Relaxed surfaces of Ba13Bi11O36 (P-1)

Miller indices refer to the conventional cell with roughly a = 10.8 Å, b = 10.9 Å, c = 10.9 Å, alpha = 60.0°, beta = 70.2°, gamma = 80.3°. A slab's termination, or an adsorbate's site, needn't be the most stable one. Unless it was free, the lattice is the bulk crystal's, which may come from another functional.

A (1-11) slab (39 Ba, 33 Bi and 108 O atoms), relaxed in r2SCAN with the first 68 atoms held:
180
Lattice="12.3085 0 0 2.9724 16.1821 0 0 0 31.0012" pbc="T T F"
O 7.799 10.234 12.139
Bi 6.14 0.004 12.941
Bi 12.233 0.038 12.948
Bi 9.17 5.372 12.991
Bi 3.034 5.481 12.969
Bi 6.064 10.849 13.019
Bi 12.279 10.815 13.012
O 4.404 0.62 13.821
O 10.469 0.713 13.95
O 1.305 6.268 13.972
O 4.377 6.771 14.026
O 4.345 11.582 14.018
O 1.061 1.316 14.071
O 7.481 6.161 14.06
O 10.491 6.617 14.139
O 10.544 11.542 14.07
O 7.34 1.241 14.233
O 13.491 12.071 14.23
Ba 5.995 14.447 14.181
Ba 12.16 14.43 14.236
Ba 6.119 3.687 14.257
Ba 12.242 3.74 14.269
Ba 9.171 9.041 14.27
Ba 3.016 9.08 14.251
O 7.254 12.112 14.31
O 9.316 14.556 14.333
O 9.406 3.842 14.443
O 3.307 4.069 14.42
O 6.248 9.248 14.434
O 3.157 14.625 14.364
O 12.511 9.279 14.496
Ba 3.042 1.841 15.501
Bi 9.196 1.841 15.501
Bi 6.087 7.233 15.473
Bi 12.276 7.268 15.491
Bi 2.969 12.632 15.529
Bi 9.089 12.597 15.51
O 8.854 10.586 16.505
O 5.9 5.239 16.637
O 2.809 10.617 16.568
O 5.75 15.796 16.581
O 11.96 16.022 16.558
O 12.049 5.308 16.668
O 1.803 7.753 16.691
Ba 6.041 10.785 16.75
Ba 12.194 10.824 16.731
Ba 9.123 16.125 16.732
Ba 15.246 16.178 16.744
O 11.053 2.441 16.768
Ba 3.062 5.418 16.82
Ba 9.205 5.435 16.765
O 7.874 7.794 16.771
O 5.023 2.367 16.931
O 10.821 8.322 16.931
O 10.874 13.248 16.863
O 13.884 13.704 16.941
O 4.712 8.283 16.983
O 4.68 13.094 16.975
O 7.752 13.597 17.029
O 7.924 2.97 17.051
O 1.68 3.063 17.18
Bi 2.993 9.016 17.982
Bi 9.086 9.05 17.989
Bi 6.023 14.384 18.032
Bi 12.195 14.493 18.01
Bi 6.16 3.645 18.054
Bi 12.253 3.678 18.06
O 13.566 9.631 18.862
Bi 12.36 6.994 8.094
Bi 5.866 7.118 8.078
Bi 9.159 12.934 8.153
O 10.427 7.289 8.556
O 3.932 7.404 8.672
O 9.936 11.24 8.904
Ba 6.288 0.545 9.145
O 6.661 8.626 9.181
O 2.986 10.764 9.324
O 13.519 13.5 9.344
O 1.483 2.652 9.422
O 4.599 2.95 9.444
O 7.609 2.862 9.371
O 10.67 3.02 9.434
Ba 2.991 4.965 9.441
Ba 9.206 5.065 9.399
O 13.115 8.437 9.398
Ba 5.54 11.081 9.367
Ba 12.571 11.076 9.4
O 7.514 12.916 9.426
Ba 15.144 15.981 9.361
O 4.526 13.735 9.458
O 10.229 14.144 9.45
O 6.695 16.067 9.5
O 9.352 0.083 9.565
O 12.601 5.521 9.569
O 6.337 5.672 9.573
Ba 9.147 9.035 10.05
Bi 2.881 8.914 10.27
Bi 12.308 3.492 10.498
Bi 6.151 3.68 10.516
Bi 6.164 14.386 10.477
Bi 12.146 14.474 10.478
Ba 3.08 1.692 11.446
O 11.986 1.541 11.466
O 6.061 1.619 11.539
Ba 9.213 1.794 11.546
O 9.011 6.842 11.518
O 2.84 6.863 11.482
Ba 2.997 12.628 11.6
O 11.981 12.616 11.649
O 4.814 9.736 11.706
O 5.811 12.603 11.715
Ba 12.177 7.158 11.788
Ba 6.11 7.301 11.799
O 11.023 9.692 11.8
Ba 9.18 12.547 11.831
O 13.942 14.98 11.755
O 4.642 15.477 11.804
O 1.592 4.127 11.883
O 7.729 4.15 11.918
O 10.916 4.513 11.923
O 4.794 4.6 11.901
O 13.951 10.126 11.913
O 7.756 14.776 11.871
O 10.881 15.379 11.986
O 10.484 4.486 19.015
O 1.301 5.089 19.13
O 7.414 9.738 19.089
O 4.263 15.264 19.1
O 10.449 15.352 19.078
O 7.465 15.738 19.118
O 13.636 15.714 19.083
O 4.414 4.388 19.198
O 7.423 4.885 19.246
Ba 12.185 7.317 19.171
O 10.342 10.173 19.201
Ba 2.946 12.564 19.202
Ba 9.188 12.707 19.213
O 3.245 7.262 19.286
O 4.242 10.129 19.296
Ba 6.059 7.237 19.401
O 9.384 7.249 19.352
Ba 9.18 1.888 19.455
O 6.407 2.141 19.535
O 12.332 2.063 19.463
O 6.216 13.002 19.519
O 12.355 13.023 19.483
Ba 3.004 1.991 19.555
Bi 12.242 0.003 20.485
Bi 6.084 0.191 20.504
Bi 9.219 5.391 20.523
Bi 2.893 5.479 20.524
Bi 6.176 10.951 20.731
Ba 12.218 10.829 20.952
O 9.04 3.6 21.437
O 2.719 14.193 21.428
O 8.764 14.344 21.432
O 2.361 3.798 21.501
O 4.53 6.129 21.543
O 1.486 0.733 21.557
O 7.723 0.662 21.567
O 10.784 0.82 21.631
O 4.602 1.031 21.579
Ba 6.221 3.884 21.64
O 11.136 5.721 21.551
O 1.543 6.949 21.575
Ba 3.516 8.784 21.634
Ba 8.794 8.789 21.601
O 8.25 11.428 21.603
Ba 12.159 14.799 21.603
Ba 6.065 14.9 21.56
O 7.846 6.364 21.657
O 6.07 9.101 21.677
O 2.395 11.239 21.82
Ba 12.105 3.138 21.857
O 11.43 8.625 22.097
O 5.124 12.461 22.329
O 10.938 12.576 22.446
Bi 12.207 6.931 22.848
Bi 3.191 12.747 22.923
Bi 9.005 12.871 22.907

A (212) slab (39 Ba, 33 Bi and 108 O atoms), relaxed in r2SCAN with the first 84 atoms held:
180
Lattice="12.3085 0 0 -0.105 18.6149 0 0 0 29.1337" pbc="T T F"
O 11.869 18.364 12.127
Ba 3.039 0.063 12.307
Ba 9.162 0.104 12.342
O 11.931 6 12.321
O 5.886 6.068 12.309
Ba 9.118 6.314 12.34
O 5.83 12.339 12.282
O 11.979 12.405 12.321
Ba 2.992 12.592 12.32
O 5.77 18.477 12.325
Ba 6.093 3.29 12.411
Ba 12.249 3.283 12.369
O 9.325 3.536 12.442
O 3.28 3.605 12.43
Ba 2.962 6.321 12.382
Ba 6.05 9.5 12.409
Ba 12.173 9.541 12.445
O 9.336 9.742 12.427
Ba 9.135 12.557 12.367
Ba 12.114 15.627 12.431
Ba 5.971 15.662 12.385
O 3.127 15.815 12.431
O 9.276 15.88 12.469
O 3.237 9.855 12.624
O 7.757 7.843 14.085
O 1.911 1.638 14.16
O 7.941 1.549 14.315
O 1.643 7.842 14.275
O 1.733 13.848 14.293
O 7.805 13.937 14.28
Bi 3.048 3.295 14.544
O 1.313 4.579 14.518
Bi 12.166 6.364 14.535
O 10.829 8.181 14.461
Bi 9.1 9.455 14.516
O 7.411 10.783 14.534
Bi 6.085 0.17 14.567
Ba 12.239 0.17 14.567
O 4.812 2.087 14.58
O 10.877 2.246 14.58
Bi 9.141 3.32 14.567
O 7.422 4.559 14.58
Bi 6.046 6.399 14.552
O 4.653 8.171 14.6
Bi 2.964 9.5 14.617
Bi 6.018 12.555 14.581
Bi 12.206 12.591 14.599
O 4.642 14.395 14.553
O 10.752 14.375 14.616
Bi 2.923 15.634 14.567
Bi 9.016 15.659 14.59
O 1.187 16.708 14.553
O 7.252 16.867 14.554
O 1.235 10.773 14.672
O 10.331 5.106 14.84
O 4.123 17.405 14.818
O 4.259 5.017 14.854
O 10.421 11.112 14.858
O 4.307 11.111 15.049
O 10.153 17.316 14.974
O 8.827 9.099 16.51
O 2.788 3.074 16.665
O 8.937 3.139 16.703
Ba 6.093 3.292 16.749
Ba 12.258 3.327 16.703
O 2.728 9.212 16.707
Ba 12.2 9.413 16.689
Ba 6.015 9.454 16.725
O 8.784 15.35 16.703
O 2.739 15.418 16.692
Ba 5.971 15.664 16.723
Ba 3.008 0.235 16.792
Ba 9.131 0.276 16.827
O 6.294 0.477 16.809
Ba 2.929 6.397 16.767
Ba 9.072 6.362 16.813
O 0.085 6.55 16.813
Ba 2.946 12.64 16.794
Ba 9.102 12.633 16.751
O 6.178 12.886 16.824
O 0.133 12.954 16.813
Ba 12.124 15.671 16.765
O 6.234 6.615 16.851
O 0.195 0.59 17.007
O 0.14 0.61 8.189
O 6.239 0.579 8.247
O 8.901 2.797 8.234
O 2.835 2.828 8.253
Ba 2.982 0.301 8.401
Ba 9.045 0.291 8.357
Ba 0.074 3.176 8.474
Ba 6.186 3.174 8.464
O 4.797 11.319 9.496
Ba 2.988 9.518 9.777
O 10.53 17.313 9.815
O 10.723 11.176 10.01
Bi 12.232 0.036 10.137
O 4.651 4.544 10.091
O 10.799 4.471 10.116
O 4.401 17.36 10.069
Bi 6.083 0.098 10.239
Bi 9.171 3.249 10.241
Bi 6.035 6.543 10.247
Bi 2.963 15.542 10.228
Bi 9.13 15.614 10.245
O 1.509 17.419 10.192
Bi 3.028 3.288 10.265
O 7.614 4.581 10.34
Bi 12.189 6.57 10.276
Bi 9.117 9.469 10.263
O 1.441 11.358 10.332
Bi 6.101 12.589 10.292
Bi 12.165 12.614 10.322
O 7.623 17.417 10.328
O 4.493 1.642 10.426
O 10.591 1.579 10.357
O 1.461 4.623 10.353
O 1.454 1.712 10.592
O 7.579 1.686 10.632
O 7.625 11.173 10.554
O 4.572 14.115 10.571
O 7.473 14.117 10.622
O 10.687 14.149 10.565
O 4.543 7.86 10.701
O 10.616 7.93 10.731
O 1.265 14.202 10.689
O 7.6 7.987 10.767
O 1.334 7.901 10.873
O 10.774 11.101 18.21
O 4.493 10.992 18.319
O 1.446 11.052 18.412
O 7.521 11.144 18.437
O 4.466 17.298 18.545
O 4.604 4.706 18.585
O 10.644 17.287 18.577
O 10.766 4.629 18.65
Bi 12.192 12.448 18.846
O 10.606 14.363 18.84
O 1.507 17.449 18.839
O 7.64 17.39 18.76
Bi 6.092 0.184 18.893
O 4.511 1.642 18.943
Bi 2.979 3.265 18.931
Bi 9.137 3.251 18.913
O 7.577 4.733 18.895
O 1.417 4.769 18.851
O 10.523 7.503 18.946
O 4.364 7.639 18.889
Bi 2.946 9.606 18.853
Bi 6.017 12.452 18.879
O 4.445 14.399 18.857
Bi 2.886 15.716 18.903
Bi 9.02 15.669 18.883
Bi 12.251 0.209 18.978
O 10.612 1.628 19.001
Bi 6.024 6.4 18.976
Bi 12.224 6.384 18.961
O 7.366 14.482 19.107
O 1.22 14.562 19.072
O 7.59 1.731 19.165
O 1.476 7.711 19.157
Ba 9.143 9.616 19.259
O 1.394 1.731 19.401
O 7.622 7.594 19.36
Ba 5.832 15.807 20.728
Ba 11.955 15.808 20.722
Ba 3.108 0.116 20.837
Ba 9.186 0.092 20.815
Ba 5.947 3.36 20.806
Ba 12.111 3.356 20.841
Ba 9.218 6.104 20.796
Ba 3.04 6.211 20.776
O 3.165 16.207 20.919
O 9.258 16.168 20.899
O 3.248 3.542 21.031
O 9.334 3.46 21.015
O 5.721 5.856 20.976
O 12.021 5.87 20.984
O 5.84 18.49 20.97
O 11.887 18.466 21.016

A (010) slab (26 Ba, 22 Bi and 72 O atoms), relaxed in r2SCAN with the first 68 atoms held:
120
Lattice="10.69 0 0 -3.644 10.0923 0 0 0 34.0322" pbc="T T F"
Ba 5.326 3.702 12.318
Bi 5.281 7.496 12.341
Ba -1.853 8.795 12.278
Ba 8.987 1.109 12.447
Bi 1.852 2.407 12.385
Ba -1.778 4.952 12.363
Ba 1.808 6.201 12.407
Bi 1.745 9.998 12.363
O 3.705 8.884 12.649
O 0.377 3.77 12.759
O 0.917 0.951 13.658
O 6.256 1.564 13.744
O 4.339 6.094 13.669
O -0.966 6.8 13.835
O 2.988 3.252 13.992
O 6.331 8.374 13.995
O 1.042 8.936 14.28
O 8.16 3.816 14.439
O 1.601 6.078 15.247
O 8.797 1.005 15.312
Bi 3.595 4.914 15.441
Ba 3.651 1.129 15.504
Bi 7.164 2.394 15.513
Ba 0.009 3.727 15.499
Ba 7.14 6.201 15.497
Bi 0.012 7.504 15.488
Ba 3.564 8.738 15.464
Bi -3.538 9.979 15.476
O 5.528 3.76 15.75
O -1.585 8.902 15.818
O 0.916 1.559 16.736
O 6.201 0.97 16.752
O -0.992 6.089 16.772
O 4.382 6.545 16.825
O 0.974 8.31 17.207
O 8.083 3.204 17.296
O 2.799 3.792 17.28
O 6.348 8.766 17.26
O 6.941 5.953 18.214
O 3.471 1.002 18.283
Ba 8.99 1.035 18.533
Bi 1.836 2.368 18.519
Ba 5.348 3.633 18.528
Bi 5.343 7.351 18.544
Ba -1.785 8.654 18.535
Bi 8.893 4.876 18.557
Ba 1.792 6.116 18.568
Bi 1.76 9.94 18.592
O 0.203 3.757 18.721
O 3.755 8.777 18.785
O 0.84 0.947 19.593
O 4.313 5.919 19.752
O 6.012 1.51 20.04
O -0.976 6.48 20.037
O 6.322 8.054 20.198
O 2.743 3.199 20.288
O 8.082 3.812 20.374
O 1.016 8.761 20.364
O 8.622 0.993 21.273
O 1.65 5.971 21.384
Bi 7.147 2.355 21.648
Ba 0.013 3.654 21.585
Ba 3.548 8.654 21.626
Ba 3.674 1.06 21.714
Bi 3.611 4.857 21.67
Bi 0.074 7.359 21.692
Ba -3.556 9.903 21.67
Ba 7.208 6.06 21.754
O 7.958 3.617 8.188
O 0.849 8.737 8.168
O 2.209 3.098 8.333
O 5.837 8.052 8.331
Ba -0.199 3.45 9.139
O 8.618 0.875 9.238
Bi 3.264 4.626 9.186
Ba 6.844 5.904 9.237
Ba 3.381 8.512 9.157
Bi 6.816 9.638 9.158
Ba 3.356 0.983 9.296
Bi 7.063 2.28 9.402
O 1.529 6.047 9.432
Bi -0.058 7.447 9.396
O 5.28 3.423 9.511
O -1.783 8.684 9.563
O -1.259 5.849 9.84
O 5.932 0.691 10.232
O 0.877 1.531 10.789
O 4.225 6.637 10.791
O 6.298 9.024 11.141
O 7.76 3.031 11.154
O 2.868 3.91 11.159
O 0.639 8.249 11.212
O 6.812 6.174 12.033
O 3.476 1.05 12.14
O 5.523 3.713 21.893
O -1.456 8.681 21.999
O 4.716 6.605 22.82
O 6.131 0.852 22.873
O 1.239 1.731 22.878
O -0.943 5.831 22.891
O 8.123 3.232 23.243
O 1.131 8.218 23.241
O 3.067 4.071 23.8
O 6.614 9.006 24.192
O 3.72 1.339 24.521
O 7.138 6.171 24.469
Bi 1.936 2.483 24.631
Bi 5.413 7.407 24.636
O 3.826 8.808 24.6
Ba 5.643 3.779 24.736
Bi 5.735 0.137 24.846
O 0.381 3.887 24.795
Ba -1.489 8.951 24.795
Ba 9.199 1.312 24.894
Bi -1.461 5.217 24.875
Ba 1.974 6.343 24.875
O 6.79 1.664 25.699
O -0.481 6.802 25.702
O 1.042 1.146 25.845
O 4.506 6.118 25.865

A (100) slab (52 Ba, 44 Bi and 144 O atoms), relaxed in r2SCAN with the first 126 atoms held:
240
Lattice="10.73 0 0 -0.2077 18.6141 0 0 0 35.9093" pbc="T T F"
Bi 1.771 3.073 12.917
Bi 7.121 6.224 12.938
Bi 1.711 9.302 12.927
Bi 7.032 12.38 12.917
Bi 1.652 15.531 12.938
Bi 6.973 18.609 12.927
O 6.42 1.911 13.951
O 0.986 4.912 14.048
O 6.264 7.995 14.04
O 0.951 11.219 13.951
O 6.247 14.219 14.048
O 0.795 17.302 14.04
O 0.413 1.623 14.051
Ba 8.921 3.135 14.149
O 5.675 10.93 14.051
Ba 3.453 12.442 14.149
Ba 3.588 0.038 14.157
O 5.855 4.838 14.23
Ba 3.514 6.2 14.207
Ba 8.849 9.345 14.157
O 0.386 14.145 14.23
Ba 8.775 15.507 14.207
O 0.446 7.919 14.305
O 5.707 17.226 14.305
O 3.542 2.878 14.397
O 8.863 5.914 14.364
O 3.425 9.015 14.393
O 8.803 12.185 14.397
O 3.394 15.221 14.364
O 8.686 18.322 14.393
Bi 0.004 0.015 15.404
Bi 5.423 3.118 15.407
Bi -0.026 6.149 15.439
Bi 5.265 9.322 15.404
Bi -0.046 12.425 15.407
Bi 5.235 15.456 15.439
O 1.787 0.389 16.329
O 7.048 9.696 16.329
O 7.281 3.447 16.435
O 1.812 12.754 16.435
O 1.834 6.35 16.503
O 7.095 15.657 16.503
O 5.094 1.464 16.564
O 10.254 4.365 16.577
O 10.355 10.771 16.564
O 4.785 13.672 16.577
Ba 1.872 3.128 16.692
Ba 7.115 6.164 16.709
O 4.796 7.666 16.688
Ba 1.802 9.214 16.72
Ba 7.133 12.435 16.692
Ba 1.646 15.471 16.709
O 10.057 16.973 16.688
Ba 7.063 18.521 16.72
O 9.682 1.287 16.779
O 4.433 4.401 16.834
O 4.213 10.594 16.779
O 9.694 13.708 16.834
O 9.705 7.222 16.859
O 4.236 16.529 16.859
Bi 8.956 3.103 17.905
Bi 3.487 12.41 17.905
Bi 3.566 6.184 18.004
Ba 8.892 9.297 17.955
Bi 8.827 15.491 18.004
Ba 3.423 18.604 17.955
O 2.817 2.066 19.05
O 8.079 11.373 19.05
O 8.089 4.887 19.076
O 2.84 8.001 19.13
O 2.62 14.194 19.076
O 8.101 17.308 19.13
Ba 10.72 0.074 19.189
O 7.726 1.621 19.221
Ba 5.407 3.124 19.2
Ba 10.65 6.16 19.217
Ba 5.252 9.381 19.189
O 2.257 10.928 19.221
Ba -0.062 12.431 19.2
Ba 5.181 15.467 19.217
O 2.268 4.922 19.332
O 7.428 7.824 19.345
O 7.529 14.229 19.332
O 1.959 17.131 19.345
O 10.688 2.938 19.406
O 5.219 12.245 19.406
O 5.241 5.84 19.474
O 10.502 15.147 19.474
O 0.005 8.899 19.58
O 5.266 18.206 19.58
Bi 1.818 3.138 20.47
Bi 7.099 6.169 20.502
Bi 1.788 9.273 20.505
Bi 7.08 12.445 20.47
Bi 1.63 15.476 20.502
Bi 7.049 18.58 20.505
O 9.097 0.273 21.516
O 3.659 3.374 21.545
O 8.98 6.409 21.512
O 3.628 9.58 21.516
O 8.92 12.681 21.545
O 3.511 15.716 21.512
O 1.346 1.368 21.604
O 6.607 10.675 21.604
Ba 9.008 3.088 21.702
O 6.667 4.449 21.679
Ba 3.54 12.395 21.702
O 1.198 13.756 21.679
Ba 3.601 6.152 21.76
Ba 8.934 9.249 21.752
Ba 8.862 15.459 21.76
Ba 3.466 18.556 21.752
O 6.258 1.292 21.869
O 0.806 4.376 21.861
O 1.379 7.664 21.859
O 0.789 10.599 21.869
O 6.068 13.683 21.861
O 6.64 16.971 21.859
O 6.102 7.376 21.959
O 0.633 16.683 21.959
Bi 5.401 3.063 22.971
Bi 0.021 6.214 22.993
Bi 5.342 9.292 22.982
Bi -0.068 12.37 22.971
Bi 5.282 15.521 22.993
Bi -0.127 18.599 22.982
Ba 10.501 18.585 7.874
Bi -0.023 6.201 8.204
Bi 5.254 15.476 8.172
O 10.215 2.006 9.03
Ba 6.759 5.986 9.236
O 9.702 14.168 9.224
O 4.827 17.183 9.228
O 8.992 17.274 9.197
O 1.682 18.018 9.213
O 4.303 1.479 9.28
O 4.378 4.817 9.279
O 9.332 5.125 9.281
O 10.39 7.899 9.295
Ba 1.707 9.697 9.266
O 4.834 11.27 9.321
Ba 7.384 12.236 9.339
O 3.962 14.38 9.3
Ba 6.97 0.416 9.383
O 7.222 3.036 9.372
Ba 2.205 3.08 9.414
O 3.748 7.955 9.418
O 7.24 8.633 9.4
O 9.608 10.806 9.361
O 1.795 12.336 9.379
O 6.806 14.941 9.399
Ba 1.421 15.103 9.4
O 1.505 5.642 9.45
Bi 9.017 3.162 10.34
Bi 3.45 6.234 10.438
Bi 8.915 9.188 10.394
Bi 3.575 12.428 10.402
Bi 8.727 15.527 10.379
Bi 3.384 18.519 10.359
Ba 5.319 9.277 11.315
O 8.436 1.405 11.51
Ba 5.418 3.155 11.541
O 0.013 3.438 11.513
O 5.379 6.414 11.502
Ba -0.099 12.338 11.5
O -0.158 15.831 11.483
O 5.355 0.232 11.602
O 2.466 1.295 11.601
O -0.071 9.501 11.647
O 2.889 10.675 11.558
O 7.804 10.684 11.649
O 2.995 4.516 11.697
O 5.211 12.815 11.71
O 2.465 13.77 11.714
O 8.237 13.813 11.665
O 2.903 16.97 11.688
Ba -0.183 18.582 11.696
O 7.952 4.458 11.77
Ba -0.054 6.198 11.814
Ba 5.218 15.504 11.784
O 7.699 16.728 11.779
O 2.411 7.362 11.937
O 8.442 7.686 11.871
O 4.08 1.601 24.039
O 10.111 1.926 23.972
Ba 1.846 3.09 24.095
O 4.57 4.83 24.139
O 4.615 11.174 24.13
Ba 7.096 12.398 24.125
O 9.527 4.772 24.212
Ba 1.767 9.319 24.213
O 9.411 10.931 24.221
O 4.077 14.089 24.244
O 9.849 14.131 24.195
O 7.103 15.087 24.2
O 10.056 7.993 24.308
O 7.167 9.055 24.307
O 4.511 17.217 24.26
O 1.655 18.401 24.263
O 7.143 2.874 24.407
O 1.779 5.85 24.397
Ba 7.104 6.132 24.368
O 4.086 7.882 24.399
O 1.742 12.07 24.426
Ba 1.684 15.563 24.409
O 9.425 17.226 24.351
Ba 7.203 0.01 24.594
Bi 3.607 0.099 25.515
Bi 9.072 3.054 25.471
Bi 3.587 12.374 25.53
Bi 8.739 15.473 25.508
Bi 3.505 6.125 25.569
Bi 8.93 9.382 25.55
O 5.282 0.654 26.509
O 8.774 1.333 26.491
O 0.287 3.646 26.459
Ba 10.317 6.208 26.495
O 5.3 6.252 26.538
Ba 5.552 8.871 26.527
Ba 0.163 12.799 26.509
O 5.509 12.961 26.51
O 10.519 15.566 26.531
O 2.706 17.096 26.549
O 2.132 1.389 26.614
O 3.19 4.162 26.628
O 8.144 4.471 26.63
O 8.219 7.808 26.629
O 8.352 13.522 26.609
Ba 4.93 15.665 26.57
O 7.481 16.632 26.588
Ba -0.123 18.204 26.644
Ba 5.763 3.302 26.673
O -0.097 9.884 26.697
O 3.322 10.628 26.712
O 7.487 10.718 26.681
O 2.613 13.733 26.686
O 2.307 7.281 26.879
Bi 1.815 3.086 27.705
Bi 7.06 12.425 27.737
Ba 1.813 9.316 28.036

A (012) slab (39 Ba, 33 Bi and 108 O atoms), relaxed in r2SCAN with the first 78 atoms held:
180
Lattice="10.69 0 0 0.0876 18.615 0 0 0 31.0593" pbc="T T F"
O 2.929 11.059 12.09
O 8.262 14.271 12.122
O 8.41 1.749 12.167
O 2.816 5.054 12.182
O 8.165 8.045 12.156
O 2.92 17.264 12.348
Bi 7.3 12.561 12.946
Bi 7.274 0.15 13.028
Bi 1.896 3.279 13.009
Bi 7.258 6.285 13.004
Bi 1.879 9.413 12.985
Bi 1.941 15.618 13.068
O 6.322 10.914 13.666
O 6.338 4.51 13.832
O 0.744 7.815 13.847
O 0.988 1.519 13.857
O 0.98 13.908 13.891
O 6.312 17.12 13.923
Ba 3.738 12.583 14.249
Ba 3.719 0.226 14.326
Ba 9.073 3.282 14.274
Ba 3.722 6.313 14.337
Ba 9.096 9.493 14.28
O 6.296 13.859 14.348
Ba 9.08 15.655 14.302
O 3.529 3.092 14.4
O 0.933 4.532 14.42
O 8.893 6.062 14.373
O 6.262 7.373 14.415
O 3.355 9.053 14.352
O 0.937 10.756 14.374
O 8.889 12.334 14.374
O 8.938 18.472 14.419
O 6.34 1.438 14.471
O 3.539 15.302 14.469
O 0.911 16.841 14.488
Bi 0.121 0.154 15.53
Bi 5.528 3.267 15.517
Bi 0.137 6.383 15.524
Ba 5.51 9.461 15.53
Bi 0.193 12.54 15.535
Bi 5.491 15.656 15.542
O 2.082 0.451 16.64
O 10.108 2.082 16.572
O 7.481 3.62 16.59
O 4.758 11.549 16.645
O 10.087 14.391 16.639
O 4.68 17.484 16.588
Ba 7.213 0.081 16.734
O 4.724 5.064 16.712
O 2.131 6.589 16.685
O 10.082 8.167 16.685
O 7.665 9.87 16.707
Ba 7.297 12.61 16.722
O 2.126 12.86 16.687
O 7.491 15.831 16.659
Ba 1.94 3.268 16.757
Ba 7.281 6.34 16.81
Ba 1.924 9.43 16.779
Ba 1.946 15.64 16.785
O 4.707 1.803 17.136
O 10.04 5.015 17.168
O 10.276 11.108 17.213
O 4.681 14.412 17.227
O 10.031 17.404 17.202
O 4.698 8.008 17.393
Bi 3.658 0.157 18.031
Bi 9.078 3.305 17.992
Bi 3.719 6.362 18.113
Bi 9.14 9.509 18.074
Bi 3.762 12.637 18.055
Bi 9.124 15.644 18.05
O 8.1 1.658 18.712
O 2.758 4.651 18.937
O 2.854 10.877 18.903
O 8.204 13.869 18.878
O 2.61 17.174 18.893
O 8.09 7.864 18.969
Bi 10.496 0.043 8.06
Bi 5.552 15.348 8.122
Bi 5.577 3.439 8.187
O 4.628 1.713 8.47
O 9.154 17.283 8.479
O 9.811 4.391 9.148
Ba 7.582 11.97 9.114
O 4.12 14.236 9.109
O 7.095 14.545 9.201
O 1.343 17.831 9.22
O 4.731 7.578 9.295
O 9.981 10.709 9.269
Ba 1.555 15.066 9.348
Ba 1.671 3.582 9.384
Ba 7.335 6.653 9.406
Ba 1.808 9.733 9.366
O 5.37 16.925 9.385
Ba 7.149 0.172 9.526
O 4.731 11.088 9.541
O 9.957 13.876 9.501
O 9.861 1.352 9.63
O 7.033 2.898 9.624
O 4.406 4.435 9.591
O 1.911 6.057 9.583
O 7.272 9.287 9.602
O 9.767 7.651 9.685
O 1.952 12.369 9.661
Ba 3.526 0.066 10.183
Bi 8.852 15.414 10.267
Bi 3.687 6.362 10.498
Bi 9.097 9.366 10.513
Bi 3.791 12.576 10.512
Bi 9.016 3.195 10.55
O 2.757 2.156 11.494
O 2.797 8.137 11.504
Ba 5.422 9.405 11.489
O 8.186 4.968 11.566
Ba 0.129 6.339 11.621
O 8.333 11.251 11.576
Ba 0.122 12.508 11.646
O 0.157 3.536 11.72
O 5.519 6.397 11.702
O 0.218 9.678 11.696
O 5.568 12.956 11.656
O 2.997 14.208 11.729
O 0.374 15.766 11.668
O 8.256 17.485 11.682
O 5.649 0.507 11.753
Ba 5.336 3.197 11.832
Ba 0.144 18.526 11.827
Ba 5.457 15.645 11.856
Ba 0.186 0.396 19.232
Ba 5.562 3.278 19.203
Ba 5.684 15.725 19.227
O 8.023 4.714 19.33
O 0.172 15.387 19.34
O 5.371 18.415 19.306
O 2.764 1.437 19.377
O 10.646 3.156 19.391
O 5.452 5.966 19.403
Ba 0.207 6.415 19.413
O 0.111 9.245 19.364
O 5.5 12.526 19.357
Ba 0.201 12.584 19.438
O 2.686 7.672 19.483
O 2.833 13.954 19.493
Ba 5.598 9.517 19.571
O 8.223 10.786 19.555
O 8.263 16.767 19.565
Bi 7.228 6.346 20.547
Bi 1.922 9.557 20.547
Bi 2.003 15.728 20.509
Bi 7.333 12.561 20.562
Bi 2.168 3.509 20.793
Ba 7.406 0.242 20.877
O 9.067 6.554 21.398
O 1.253 11.272 21.374
O 3.986 16.024 21.435
O 1.158 17.571 21.429
Ba 3.783 0.135 21.533
O 6.289 7.834 21.518
O 3.748 9.635 21.457
O 9.108 12.866 21.476
O 6.613 14.488 21.468
O 1.063 5.046 21.558
O 5.649 1.998 21.675
Ba 9.465 3.857 21.711
Ba 9.212 9.19 21.693
Ba 3.684 12.269 21.654
Ba 9.349 15.341 21.675
O 9.676 1.092 21.839
O 1.038 8.214 21.79
O 6.289 11.345 21.764
O 3.925 4.377 21.858
Ba 3.438 6.953 21.946
O 1.209 14.531 21.912
O 6.9 4.687 21.95
O 1.866 1.64 22.581
O 6.392 17.21 22.589
Bi 5.467 3.575 22.937
Bi 5.443 15.484 22.873
Bi 0.436 0.265 22.999
